Relaxed structures from a DFT study of one Cu atom on free-standing pristine monolayer 1H-MoS2, at 6% biaxial tension

They can include metastable forms and reference structures, such as a clean host or a free molecule. Learned potentials proposed many of the starting structures, and made any amorphous part.

A slab (CuMo27S54, net moment 1 μB), relaxed in r2SCAN+rVV10:
82
Lattice="15.1323 8.7367 0 -15.1323 8.7367 0 0 0 17" pbc="T T F"
S -1.683 0.989 6.488
S 1.697 0.979 6.478
S -6.735 3.887 6.471
S -3.373 3.883 6.472
S 0.009 3.884 6.473
S 3.371 3.887 6.472
S 6.731 3.886 6.471
S -11.765 6.804 6.472
S -8.407 6.797 6.467
S -5.047 6.794 6.467
S -1.682 6.786 6.469
S 1.683 6.795 6.467
S 5.042 6.798 6.467
S 8.399 6.803 6.472
S 11.753 6.786 6.487
S -10.081 9.714 6.472
S -6.725 9.706 6.468
S -3.363 9.696 6.471
S -0.002 9.698 6.47
S 3.36 9.706 6.466
S 6.716 9.713 6.47
S 10.072 9.718 6.476
S -5.041 12.611 6.472
S -1.685 12.601 6.477
S 1.676 12.611 6.472
S 5.037 12.625 6.469
S 0.013 15.524 6.488
Mo 13.449 7.766 7.934
Mo 0.026 1.953 7.979
Mo 3.377 1.95 7.977
Mo -1.684 4.85 7.969
Mo -8.412 4.858 7.967
Mo -5.053 4.859 7.969
Mo 1.689 4.861 7.969
Mo 5.049 4.859 7.968
Mo 8.41 4.854 7.969
Mo -13.426 7.782 7.98
Mo -10.08 7.77 7.969
Mo -6.725 7.766 7.966
Mo -3.365 7.758 7.967
Mo 0.001 7.759 7.967
Mo 3.362 7.767 7.965
Mo 6.714 7.771 7.968
Mo 10.062 7.784 7.977
Mo -8.401 10.68 7.968
Mo -5.046 10.668 7.969
Mo -1.682 10.661 7.975
Mo 1.682 10.668 7.967
Mo 5.036 10.681 7.966
Mo 8.391 10.686 7.974
Mo 11.741 10.692 7.98
Mo -3.363 13.56 7.98
Mo -0.005 13.561 7.978
Mo 3.36 13.594 7.969
S -1.683 1.014 9.488
S 1.702 0.982 9.474
S -6.737 3.892 9.468
S -3.376 3.896 9.468
S 0.012 3.896 9.467
S 3.372 3.894 9.469
S 6.73 3.885 9.466
S -11.753 6.799 9.468
S -8.404 6.797 9.466
S -5.048 6.796 9.466
S -1.683 6.788 9.465
S 1.685 6.797 9.466
S 5.04 6.799 9.466
S 8.388 6.8 9.466
S 11.729 6.775 9.487
S -10.075 9.712 9.469
S -6.726 9.703 9.466
S -3.366 9.692 9.468
S 0.003 9.694 9.468
S 3.36 9.705 9.465
S 6.71 9.712 9.467
S 10.065 9.72 9.473
S -5.05 12.602 9.469
S -1.684 12.595 9.473
S 1.685 12.603 9.466
S 5.039 12.624 9.465
S 0.036 15.51 9.487
Cu 13.449 7.765 10.535

A slab (CuMo27S54, net moment 1 μB), relaxed in r2SCAN+rVV10:
82
Lattice="15.1323 8.7367 0 -15.1323 8.7367 0 0 0 17" pbc="T T F"
S -6.741 3.892 6.61
S -3.38 3.888 6.622
S -0.001 3.866 6.647
S 3.376 3.889 6.622
S 6.739 3.89 6.61
S -11.787 6.805 6.646
S -8.418 6.802 6.613
S -5.053 6.8 6.606
S -1.685 6.783 6.614
S 1.682 6.784 6.612
S 5.051 6.799 6.605
S 8.415 6.804 6.613
S 11.783 6.803 6.646
S -10.077 9.718 6.623
S -6.72 9.712 6.605
S -3.363 9.699 6.606
S 0 9.69 6.61
S 3.361 9.699 6.605
S 6.717 9.712 6.605
S 10.075 9.719 6.621
S -5.034 12.623 6.612
S -1.68 12.604 6.622
S 1.677 12.604 6.622
S 5.032 12.624 6.613
S -1.685 0.973 6.7
S 1.684 0.971 6.699
S 0.001 15.528 6.699
Mo -3.413 1.97 8.136
Mo 3.409 1.969 8.135
Mo -8.417 4.859 8.109
Mo -5.063 4.867 8.111
Mo -1.694 4.856 8.125
Mo 1.69 4.86 8.124
Mo 5.061 4.866 8.111
Mo 8.416 4.858 8.109
Mo -10.082 7.771 8.124
Mo -6.728 7.772 8.106
Mo -3.369 7.763 8.106
Mo 0 7.755 8.109
Mo 3.366 7.762 8.105
Mo 6.725 7.772 8.105
Mo 10.079 7.774 8.124
Mo -8.387 10.686 8.111
Mo -5.04 10.676 8.106
Mo -1.684 10.656 8.111
Mo 1.684 10.656 8.111
Mo 5.037 10.676 8.105
Mo 8.385 10.687 8.111
Mo -0.002 13.536 8.135
Mo -3.365 13.579 8.124
Mo 3.361 13.582 8.124
Mo 0.002 1.972 8.183
Mo -13.424 7.75 8.185
Mo -1.708 16.484 8.182
S -6.744 3.893 9.609
S -3.398 3.915 9.619
S -0.001 3.92 9.64
S 3.394 3.916 9.617
S 6.742 3.892 9.608
S -11.739 6.777 9.642
S -8.402 6.798 9.611
S -5.054 6.806 9.606
S -1.69 6.799 9.61
S 1.687 6.799 9.611
S 5.052 6.804 9.606
S 8.399 6.799 9.61
S 11.737 6.776 9.639
S -10.045 9.72 9.617
S -6.714 9.711 9.607
S -3.367 9.695 9.606
S 0 9.688 9.608
S 3.365 9.695 9.606
S 6.711 9.71 9.606
S 10.043 9.721 9.619
S -5.046 12.612 9.611
S -1.695 12.575 9.617
S 1.692 12.575 9.617
S 5.044 12.613 9.611
S -1.783 1.029 9.705
S 1.782 1.028 9.707
S 0 15.414 9.707
Cu -0.002 0 10.395

A slab (CuMo27S54, net moment 1 μB), relaxed in r2SCAN+rVV10:
82
Lattice="15.1323 8.7367 0 -15.1323 8.7367 0 0 0 17" pbc="T T F"
S -3.376 3.871 6.618
S -8.419 6.776 6.608
S -5.06 6.78 6.606
S -1.699 6.776 6.618
S 1.681 6.754 6.643
S 5.058 6.777 6.617
S 8.421 6.779 6.605
S -10.106 9.693 6.64
S -6.736 9.691 6.608
S -3.371 9.688 6.601
S -0.004 9.671 6.609
S 3.364 9.672 6.608
S 6.732 9.688 6.601
S 10.096 9.693 6.61
S 13.465 9.692 6.643
S -8.396 12.607 6.617
S -5.038 12.601 6.6
S -1.682 12.587 6.601
S 1.681 12.579 6.605
S 5.042 12.588 6.6
S 8.398 12.6 6.601
S -3.353 15.512 6.608
S 0.001 15.492 6.617
S 3.358 15.492 6.617
S -0.005 3.862 6.696
S 3.366 3.86 6.694
S -13.451 9.679 6.694
Mo -5.066 4.839 8.108
Mo -1.732 4.859 8.133
Mo 5.091 4.858 8.131
Mo -10.09 7.734 8.119
Mo -6.735 7.747 8.105
Mo -0.012 7.745 8.121
Mo 3.371 7.748 8.12
Mo 10.097 7.747 8.105
Mo -3.382 7.756 8.108
Mo 6.742 7.755 8.106
Mo 1.681 10.643 8.105
Mo -8.401 10.66 8.119
Mo -5.047 10.661 8.101
Mo -1.687 10.651 8.101
Mo 5.047 10.651 8.101
Mo 8.406 10.66 8.101
Mo 11.761 10.663 8.121
Mo -0.003 13.545 8.106
Mo 3.365 13.545 8.106
Mo -6.706 13.574 8.106
Mo -3.359 13.565 8.101
Mo 6.718 13.565 8.101
Mo 1.68 16.424 8.13
Mo -1.683 16.468 8.12
Mo -0.026 1.9 8.177
Mo 1.683 4.861 8.178
Mo -11.743 10.638 8.179
S -3.409 3.872 9.616
S -8.407 6.765 9.606
S -5.063 6.782 9.605
S -1.716 6.803 9.616
S 1.681 6.809 9.635
S 5.075 6.804 9.613
S 8.423 6.781 9.603
S -10.057 9.665 9.637
S -6.72 9.687 9.606
S -3.373 9.694 9.602
S -0.008 9.688 9.606
S 3.368 9.688 9.607
S 6.733 9.693 9.601
S 10.08 9.688 9.606
S 13.418 9.664 9.635
S -8.363 12.608 9.613
S -5.033 12.599 9.602
S -1.686 12.583 9.602
S 1.681 12.576 9.604
S 5.046 12.584 9.602
S 8.392 12.599 9.602
S -3.364 15.5 9.607
S -0.013 15.464 9.613
S 3.373 15.463 9.612
S -0.099 3.915 9.699
S 3.461 3.914 9.701
S -13.45 9.569 9.701
Cu 1.68 2.887 10.4

A slab (CuMo27S54, net moment 1 μB), relaxed in r2SCAN+rVV10:
82
Lattice="15.1323 8.7367 0 -15.1323 8.7367 0 0 0 17" pbc="T T F"
S 0.48 15.335 6.809
S -3.312 4.066 7.041
S -11.527 6.713 7.015
S 1.832 12.54 7.029
S -1.655 1.017 7.108
S 3.341 3.884 7.078
S 0.024 3.964 7.081
S 8.15 6.645 7.053
S -8.303 6.737 7.073
S 11.445 6.727 7.126
S -5.005 6.83 7.083
S 1.676 6.836 7.077
S 4.97 6.767 7.092
S -1.647 6.879 7.079
S -13.384 9.734 7.056
S -10.061 9.656 7.07
S -6.732 9.672 7.076
S -3.354 9.742 7.074
S 3.413 9.693 7.081
S 6.779 9.673 7.113
S 0.021 9.756 7.068
S -8.497 12.537 7.083
S -5.146 12.561 7.097
S 5.158 12.558 7.071
S 8.482 12.555 7.104
S -1.694 12.684 7.058
S 10.237 9.59 7.206
Cu -0.627 16.764 8.139
Mo -13.182 7.686 8.475
Mo 0.155 13.567 8.45
Mo 0.075 2.059 8.588
Mo -3.289 2.306 8.638
Mo -8.32 4.807 8.589
Mo 4.987 4.816 8.593
Mo -5 4.904 8.594
Mo 1.683 4.902 8.586
Mo -1.65 4.963 8.596
Mo 9.682 7.499 8.644
Mo -9.971 7.702 8.57
Mo 6.625 7.709 8.613
Mo -6.687 7.753 8.585
Mo -3.33 7.82 8.582
Mo 0.019 7.832 8.581
Mo 3.338 7.771 8.591
Mo -8.427 10.616 8.584
Mo -5.075 10.641 8.584
Mo 5.099 10.646 8.594
Mo 8.457 10.632 8.626
Mo -11.74 10.662 8.563
Mo -1.668 10.734 8.558
Mo 1.741 10.674 8.569
Mo -6.874 13.494 8.604
Mo -3.495 13.529 8.601
Mo 3.494 13.542 8.552
Mo 12.032 8.493 8.688
S 0.188 15.53 9.879
S -13.393 9.666 10.023
S 1.758 12.621 10.029
S -1.63 12.712 10.008
S -1.715 1.21 10.14
S -6.663 3.846 10.102
S 3.333 3.86 10.084
S 0.039 3.963 10.102
S -11.617 6.732 10.061
S -8.322 6.746 10.093
S -5.006 6.843 10.092
S 1.668 6.838 10.095
S 4.95 6.76 10.107
S -1.644 6.894 10.094
S -10.08 9.648 10.076
S 10.205 9.623 10.103
S -6.734 9.67 10.092
S 3.39 9.709 10.091
S 6.751 9.683 10.111
S -3.336 9.755 10.075
S 0.016 9.776 10.07
S -8.508 12.52 10.105
S -5.138 12.538 10.094
S 5.124 12.581 10.087
S -3.33 4.108 10.173
S 8.122 6.624 10.191
S 11.427 6.68 10.174

A slab (CuMo27S54, net moment 1 μB), relaxed in r2SCAN+rVV10:
82
Lattice="15.1323 8.7367 0 -15.1323 8.7367 0 0 0 17" pbc="T T F"
S -3.328 4.109 6.825
S 8.126 6.626 6.807
S 11.431 6.682 6.825
S -1.712 1.211 6.859
S -6.66 3.848 6.896
S 3.336 3.861 6.914
S 0.041 3.965 6.897
S -11.616 6.734 6.938
S -8.321 6.748 6.906
S -5.004 6.845 6.906
S 1.671 6.84 6.903
S 4.953 6.762 6.891
S -1.641 6.896 6.904
S -10.078 9.65 6.923
S 10.208 9.624 6.895
S -6.732 9.672 6.906
S 3.393 9.711 6.907
S 6.754 9.684 6.887
S -3.334 9.757 6.923
S 0.018 9.778 6.928
S -8.505 12.522 6.894
S -5.136 12.54 6.905
S 5.126 12.583 6.912
S -13.391 9.667 6.976
S 1.76 12.624 6.97
S -1.627 12.714 6.992
S 0.186 15.533 7.124
Mo 12.035 8.495 8.312
Mo 0.077 2.062 8.411
Mo -3.286 2.308 8.36
Mo -8.317 4.809 8.409
Mo 4.99 4.817 8.406
Mo -4.998 4.906 8.404
Mo 1.686 4.904 8.412
Mo -1.647 4.966 8.402
Mo 9.685 7.5 8.355
Mo -9.969 7.704 8.428
Mo 6.628 7.711 8.385
Mo -6.684 7.755 8.413
Mo -3.328 7.822 8.415
Mo 0.022 7.833 8.417
Mo 3.341 7.773 8.406
Mo -8.425 10.617 8.415
Mo -5.073 10.643 8.414
Mo 5.102 10.648 8.404
Mo 8.46 10.634 8.371
Mo -11.738 10.663 8.436
Mo -1.665 10.736 8.441
Mo 1.744 10.676 8.43
Mo -6.872 13.496 8.394
Mo -3.492 13.531 8.398
Mo 3.496 13.543 8.447
Mo -13.18 7.688 8.525
Mo 0.157 13.569 8.55
Cu -0.625 16.77 8.865
S 10.24 9.592 9.793
S -1.653 1.023 9.892
S 3.344 3.885 9.92
S 0.026 3.966 9.917
S 8.153 6.647 9.946
S -8.3 6.739 9.925
S 11.448 6.728 9.874
S -5.003 6.832 9.915
S 1.679 6.838 9.921
S 4.972 6.769 9.906
S -1.645 6.88 9.919
S -13.382 9.735 9.943
S -10.059 9.657 9.929
S -6.73 9.673 9.922
S -3.352 9.743 9.925
S 3.416 9.694 9.917
S 6.782 9.675 9.885
S 0.023 9.758 9.93
S -8.495 12.539 9.916
S -5.144 12.562 9.902
S 5.161 12.56 9.927
S 8.485 12.557 9.894
S -1.692 12.685 9.942
S -3.31 4.068 9.956
S -11.525 6.715 9.984
S 1.834 12.542 9.97
S 0.483 15.336 10.193

A slab (CuMo27S54, net moment 1 μB), relaxed in r2SCAN+rVV10:
82
Lattice="15.1323 8.7367 0 -15.1323 8.7367 0 0 0 17" pbc="T T F"
Cu -0.013 17.463 6.602
S -13.364 9.754 7.298
S 13.34 9.754 7.299
S -0.011 15.407 7.297
S -3.409 3.905 7.384
S -0.013 3.91 7.364
S 3.382 3.906 7.386
S -8.414 6.789 7.393
S -5.066 6.796 7.397
S -1.702 6.789 7.393
S 1.675 6.789 7.391
S 5.04 6.795 7.397
S 8.387 6.79 7.392
S -10.057 9.71 7.386
S -6.726 9.701 7.397
S -3.379 9.685 7.397
S -0.012 9.678 7.395
S 3.353 9.685 7.396
S 6.699 9.7 7.396
S 10.031 9.711 7.383
S -8.402 12.619 7.395
S -5.057 12.602 7.392
S -1.707 12.566 7.386
S 1.68 12.565 7.386
S 5.031 12.603 7.392
S 8.376 12.62 7.394
S -3.407 15.503 7.364
S 3.381 15.504 7.362
Mo -0.01 1.962 8.822
Mo -1.719 16.475 8.821
Mo 1.696 16.477 8.82
Mo 3.397 1.96 8.869
Mo -1.706 4.846 8.878
Mo 1.678 4.85 8.879
Mo -5.075 4.857 8.891
Mo 5.049 4.857 8.892
Mo -0.012 7.745 8.893
Mo -10.095 7.761 8.88
Mo -6.74 7.763 8.897
Mo -3.381 7.753 8.897
Mo 3.354 7.753 8.897
Mo 6.713 7.762 8.897
Mo 10.068 7.765 8.878
Mo -1.697 10.647 8.892
Mo 1.672 10.647 8.892
Mo -8.399 10.676 8.892
Mo -5.052 10.667 8.897
Mo 5.025 10.667 8.897
Mo 8.373 10.677 8.891
Mo 11.707 10.697 8.867
Mo -0.014 13.526 8.869
Mo -6.728 13.585 8.894
Mo -3.376 13.57 8.879
Mo 3.349 13.572 8.879
Mo 6.704 13.586 8.893
S -13.459 9.698 10.306
S 13.434 9.699 10.304
S -0.012 15.517 10.306
S -3.392 3.877 10.381
S -0.013 3.856 10.357
S 3.365 3.88 10.381
S -8.429 6.793 10.39
S -5.065 6.79 10.397
S -1.697 6.773 10.389
S 1.671 6.774 10.391
S 5.039 6.79 10.397
S 8.403 6.794 10.389
S -10.089 9.708 10.381
S -6.732 9.702 10.398
S -3.375 9.689 10.397
S -0.012 9.681 10.393
S 3.349 9.69 10.397
S 6.705 9.702 10.397
S 10.064 9.709 10.381
S -8.405 12.618 10.393
S -5.046 12.614 10.391
S -1.692 12.594 10.381
S 1.665 12.594 10.381
S 5.02 12.614 10.39
S 8.379 12.618 10.393
S -3.361 15.531 10.356
S 3.333 15.531 10.358
